Relaxed surfaces of NiMgO3 (P-31c)

Miller indices refer to the conventional cell with roughly a = 4.9 Å, c = 9.0 Å. A slab's termination, or an adsorbate's site, needn't be the most stable one. Unless it was free, the lattice is the bulk crystal's, which may come from another functional.

A (0001) slab (8 Mg, 8 Ni and 24 O atoms), relaxed in r2SCAN+rVV10:
40
Lattice="4.8501 0 0 -2.4251 4.2003 0 0 0 31.7006" pbc="T T F"
O 1.449 0.233 7.935
O 3.924 1.138 7.935
O 1.903 2.829 7.935
Mg 0 2.8 8.217
Ni 2.425 1.4 8.927
Ni 0 0 9.028
O 3.191 0.063 9.994
O 0.884 1.405 9.994
O 3.2 2.732 9.994
Mg 0 2.8 11.06
Mg 2.425 1.4 11.572
O -0.663 1.428 12.537
O 1.52 2.912 12.537
O -0.857 4.06 12.537
Ni 0 0 13.58
Ni 0 2.8 13.591
O 0.618 1.431 14.639
O -1.495 2.949 14.639
O 0.877 4.02 14.639
Mg 2.425 1.4 15.436
Mg 0 2.8 16.265
O 1.548 0.18 17.062
O 3.92 1.251 17.062
O 1.807 2.769 17.062
Ni 0 0 18.121
Ni 2.425 1.4 18.109
O 3.282 0.14 19.163
O 0.905 1.288 19.163
O 3.088 2.773 19.163
Mg 0 2.8 20.129
Mg 2.425 1.4 20.641
O -0.775 1.469 21.707
O 1.541 2.795 21.707
O -0.766 4.137 21.707
Ni 0 0 22.673
Ni 0 2.8 22.773
Mg 2.425 1.4 23.483
O 0.522 1.371 23.766
O -1.499 3.062 23.766
O 0.976 3.967 23.766

A (10-12) slab (16 Mg, 16 Ni and 48 O atoms), relaxed in r2SCAN+rVV10:
80
Lattice="4.8501 0 0 0 12.3662 0 0 0 26.441" pbc="T T F"
O 2.98 7.593 7.435
O 1.449 4.401 7.501
Ni 2.33 5.973 7.584
O 2.015 1.375 7.732
Mg 4.681 8.406 7.82
O 3.007 0.412 7.978
O 3.881 10.342 8.007
O 0.732 6.631 8.189
Ni 0.031 4.948 8.541
Mg 2.431 3.182 8.642
Mg 0.094 1.159 8.698
O 1.367 9.56 8.692
Ni 2.375 11.16 8.677
O 4.37 3.126 8.803
O 3.21 5.497 9.071
Mg 2.322 7.981 9.32
O 0.804 11.852 9.407
Ni 4.779 10.244 9.606
O 4.136 8.539 9.917
O 1.535 2.214 10.098
O 3.335 11.123 10.292
O 0.669 4.743 10.394
Ni 0.016 3.05 10.647
O 3.96 1.471 10.823
Mg 2.429 5.464 10.919
O 1.536 7.439 11.04
O 0.633 10.062 11.313
O 3.334 3.76 11.407
Mg 4.845 12.19 11.421
Ni 2.43 2.135 11.713
Ni 4.827 8.329 11.656
O 3.909 6.688 11.85
Mg 2.397 10.667 11.962
O 1.788 0.395 12.058
O 0.842 3.002 12.289
Mg 0.002 5.033 12.415
O 3.281 8.986 12.499
Ni 2.41 7.376 12.674
O 1.78 5.674 12.963
O 3.937 11.746 13.14
O 0.913 8.233 13.301
O 3.07 1.938 13.478
Ni 2.44 0.236 13.767
O 1.569 10.992 13.942
Mg 4.849 2.579 14.026
O 4.008 4.61 14.152
O 3.063 7.217 14.383
Mg 2.453 9.311 14.479
O 0.941 0.924 14.591
Ni 2.42 5.478 14.728
Ni 0.023 11.649 14.785
O 1.516 3.852 15.034
Mg 0.005 7.788 15.02
O 4.217 9.916 15.128
O 3.314 0.173 15.401
Mg 2.421 2.149 15.522
O 0.89 6.141 15.618
Ni 4.834 4.562 15.794
O 4.181 2.869 16.047
O 1.515 8.856 16.149
O 3.315 5.398 16.343
O 0.714 11.439 16.524
Ni 0.071 9.734 16.835
O 4.046 8.126 17.034
Mg 2.528 11.998 17.121
O 1.64 2.115 17.37
O 0.48 4.486 17.638
Mg 4.756 6.454 17.743
O 3.483 10.419 17.748
Mg 2.419 4.43 17.799
Ni 2.475 8.819 17.764
Ni 4.819 2.664 17.9
O 4.118 0.982 18.252
O 0.969 9.636 18.434
O 1.843 7.2 18.463
Mg 0.169 11.573 18.621
O 2.835 6.238 18.708
Ni 2.521 1.64 18.857
O 3.401 3.211 18.94
O 1.87 0.019 19.006

A (2-1-12) slab (20 Mg, 20 Ni and 60 O atoms), relaxed in r2SCAN+rVV10:
100
Lattice="8.4006 0 0 0 10.2896 0 0 0 25.0388" pbc="T T F"
O 0.692 4.811 6.955
O 3.508 9.956 6.955
O 7.021 3.05 7.238
O 1.945 4.156 7.153
O 5.58 8.195 7.238
O 2.255 9.301 7.153
Ni 0.307 3.164 7.581
Ni 3.893 8.309 7.581
Ni 5.836 3.475 8.369
Ni 6.765 8.62 8.369
Mg 4.163 0.438 8.839
O 0.408 1.755 8.797
Mg 2.788 5.1 8.781
Mg 0.038 5.582 8.839
O 3.793 6.899 8.797
Mg 1.413 10.244 8.781
O 5.475 1.969 9.237
O 7.126 7.114 9.237
O 2.88 1.945 9.275
O 4.378 4.147 9.342
O 6.801 4.653 9.276
O 1.32 7.09 9.275
O 8.223 9.292 9.342
O 5.8 9.797 9.276
Mg 7.219 0.897 9.605
Mg 5.382 6.042 9.605
O 1.282 4.281 9.689
O 2.919 9.425 9.689
Ni 1.414 2.5 10.289
Ni 2.787 7.645 10.289
Ni 4.177 2.604 10.428
Ni 0.024 7.749 10.428
O 1.178 0.897 11.175
O 3.022 6.042 11.175
O 4.317 0.915 11.268
Mg 6.986 4.246 11.255
O 8.284 6.06 11.268
Mg 5.615 9.391 11.255
O 6.952 0.781 11.504
O 0.11 3.008 11.501
O 2.713 3.138 11.456
O 5.648 5.926 11.504
O 4.09 8.153 11.501
O 1.487 8.283 11.456
Mg 1.49 4.899 11.589
Mg 2.711 10.043 11.589
O 5.443 3.097 11.731
O 7.158 8.242 11.731
Ni 5.577 1.43 12.519
Ni 8.382 1.43 12.519
Ni 4.219 6.575 12.519
Ni 7.024 6.575 12.519
O 7.158 4.908 13.308
O 5.443 10.053 13.308
Mg 2.711 3.107 13.45
Mg 1.49 8.251 13.45
O 6.952 2.08 13.535
O 4.09 4.997 13.538
O 5.648 7.225 13.535
O 0.11 10.142 13.538
O 1.487 4.867 13.583
O 2.713 10.012 13.583
O 4.317 1.945 13.771
Mg 5.615 3.759 13.783
O 8.284 7.09 13.771
Mg 6.986 8.904 13.783
O 1.178 1.964 13.864
O 3.022 7.109 13.864
Ni 4.177 0.256 14.611
Ni 0.024 5.401 14.611
Ni 1.414 0.361 14.75
Ni 2.787 5.505 14.75
Mg 7.219 1.964 15.434
O 2.919 3.725 15.35
Mg 5.382 7.108 15.434
O 1.282 8.869 15.35
O 8.223 3.858 15.696
O 4.378 9.003 15.696
O 2.88 0.916 15.764
O 5.475 0.891 15.802
O 5.8 3.353 15.763
O 7.126 6.036 15.802
O 1.32 6.06 15.764
O 6.801 8.498 15.763
O 0.408 1.106 16.242
Mg 4.163 2.423 16.2
O 3.793 6.251 16.242
Mg 0.038 7.568 16.2
Mg 1.413 2.906 16.257
Mg 2.788 8.051 16.257
Ni 6.765 4.53 16.67
Ni 5.836 9.675 16.67
Ni 3.893 4.841 17.458
Ni 0.307 9.986 17.458
O 5.58 4.955 17.801
O 7.021 10.1 17.801
O 2.255 3.85 17.886
O 1.945 8.994 17.886
O 3.508 3.195 18.084
O 0.692 8.339 18.084

A (11-23) slab (24 Mg, 24 Ni and 72 O atoms), relaxed in r2SCAN+rVV10:
120
Lattice="8.4006 0 0 -4.2003 11.631 0 0 0 25.1915" pbc="T T F"
O 2.931 9.543 7.016
O -0.344 9.463 7.23
O 1.32 0.396 7.326
O -2.863 9.613 7.415
Mg 1.303 10.556 7.376
Ni 4.181 10.795 7.447
O 4.115 0.402 7.533
O 6.955 0.508 7.476
Ni -1.505 10.806 7.46
Mg 5.979 2.333 7.674
O 1.36 3.941 7.896
Mg 3.056 7.885 7.92
O -1.2 6.461 8.101
O 4.711 3.859 8.184
O -1.257 4.059 8.2
O 1.553 6.495 8.227
Ni 0.162 5.215 8.286
Ni 5.849 5.299 8.33
O 4.377 6.468 8.322
Mg 1.343 2.046 8.426
Mg 3.007 4.858 8.424
Mg -1.213 8.387 8.729
O -1.304 10.67 9.228
O 3.981 10.701 9.234
Ni 4.169 0.375 9.407
Ni 6.95 0.422 9.374
O 5.558 1.58 9.428
O 1.412 10.774 9.383
O -0.22 1.735 9.513
O 2.968 1.763 9.461
O 2.921 7.972 9.935
O 0.266 5.442 10.091
O 5.611 5.376 10.14
Ni 1.487 6.811 10.076
O 0.22 8.148 10.104
O -2.842 8.167 10.144
Mg 5.377 3.339 10.239
Ni 4.297 6.757 10.207
O 2.857 5.543 10.308
Mg -2.846 10.443 10.44
Mg 2.71 9.776 10.753
O 1.317 2.957 11.101
O 7.126 0.338 11.189
O 4 0.481 11.265
Ni -0.038 1.766 11.325
Ni 2.75 1.857 11.27
O 1.417 0.573 11.373
O 3.907 3.248 11.428
O 7.079 3.172 11.358
Mg -1.239 5.319 11.439
Mg 1.625 4.702 11.809
O -1.402 9.542 11.839
O 1.279 6.891 11.893
Ni -2.772 8.321 12
Ni 0.028 8.311 11.955
O 4.374 9.679 11.963
O 4.342 6.99 12.065
O 1.303 9.694 12.074
O -1.409 7.105 12.215
Mg 5.594 0.311 12.407
Mg -1.394 11.32 12.785
O 5.609 4.526 12.976
O 2.897 1.937 13.118
O -0.141 4.641 13.126
O -0.174 1.952 13.229
Ni 4.173 3.32 13.237
Ni 6.972 3.31 13.191
O 2.922 4.74 13.298
O 5.602 2.089 13.352
Mg 2.576 6.929 13.382
Mg 5.439 6.312 13.752
O 0.293 8.383 13.764
O -2.879 8.459 13.834
O 2.783 11.058 13.819
Ni 1.45 9.774 13.922
Ni 4.239 9.865 13.866
O 0.2 11.15 13.927
O -2.925 11.293 14.003
O 2.883 8.674 14.091
Mg 1.49 1.855 14.438
Mg 7.046 1.188 14.751
O 1.343 6.088 14.883
O 7.042 3.464 15.048
Ni -0.097 4.874 14.984
Mg -1.177 8.292 14.953
O 3.98 3.482 15.088
Ni 2.713 4.82 15.116
O 3.934 6.189 15.1
O -1.411 6.255 15.052
O 1.279 3.659 15.257
O 1.232 9.868 15.731
O 4.42 9.896 15.678
O 2.788 0.857 15.808
O -1.358 10.051 15.764
Ni -2.749 11.209 15.818
Ni 0.032 11.256 15.784
O 0.219 0.93 15.958
O 5.505 0.961 15.963
Mg 5.414 3.244 16.463
Mg 1.194 6.773 16.768
Mg 2.857 9.585 16.766
O -0.177 5.163 16.87
Ni -1.649 6.332 16.862
Ni 4.038 6.416 16.906
O 2.647 5.136 16.965
O 5.458 7.572 16.992
O -0.51 7.772 17.008
O 5.401 5.17 17.091
Mg 1.144 3.746 17.272
O 2.84 7.69 17.296
Mg -1.779 9.298 17.517
Ni 0.019 0.836 17.745
Ni 5.705 0.825 17.731
O -2.755 11.123 17.716
O 0.085 11.229 17.658
Mg 2.897 1.075 17.815
O 7.063 2.018 17.777
O 2.881 11.235 17.866
O 4.545 2.168 17.961
O 1.269 2.088 18.176

A (0001) slab (12 Mg, 12 Ni and 36 O atoms), relaxed in r2SCAN+rVV10 with the first 22 atoms held:
60
Lattice="4.8501 0 0 -2.4251 4.2003 0 0 0 40.7754" pbc="T T F"
Mg 2.425 1.4 15.466
Mg 0 2.8 16.235
O 1.559 0.167 17.065
O 3.926 1.267 17.065
O 1.79 2.767 17.065
Ni 0 0 18.119
Ni 2.425 1.4 18.119
O 3.291 0.167 19.173
O 0.924 1.267 19.173
O 3.06 2.767 19.173
Mg 0 2.8 20.003
Mg 2.425 1.4 20.772
O -0.635 1.433 21.602
O 1.501 2.934 21.602
O -0.866 4.034 21.602
Ni 0 0 22.656
Ni 0 2.8 22.656
O 0.635 1.433 23.71
O -1.501 2.934 23.71
O 0.866 4.034 23.71
Mg 2.425 1.4 24.541
Mg 0 2.8 25.31
O 1.449 0.234 7.934
O 3.923 1.138 7.934
O 1.903 2.829 7.934
Mg 0 2.8 8.212
Ni 2.425 1.4 8.927
Ni 0 0 9.027
O 3.191 0.064 9.993
O 0.885 1.405 9.993
O 3.199 2.732 9.993
Mg 0 2.8 11.057
Mg 2.425 1.4 11.575
O -0.66 1.427 12.535
O 1.519 2.916 12.535
O -0.859 4.058 12.535
Ni 0 0 13.58
Ni 0 2.8 13.589
O 0.625 1.431 14.637
O -1.498 2.943 14.637
O 0.873 4.026 14.637
O 1.552 0.174 26.139
O 3.923 1.257 26.139
O 1.8 2.769 26.139
Ni 0 0 27.196
Ni 2.425 1.4 27.187
O 3.284 0.142 28.24
O 0.906 1.285 28.24
O 3.085 2.773 28.24
Mg 0 2.8 29.201
Mg 2.425 1.4 29.718
O -0.774 1.469 30.783
O 1.54 2.795 30.783
O -0.766 4.137 30.783
Ni 0 0 31.748
Ni 0 2.8 31.849
Mg 2.425 1.4 32.563
O 0.522 1.371 32.842
O -1.498 3.063 32.842
O 0.976 3.967 32.842
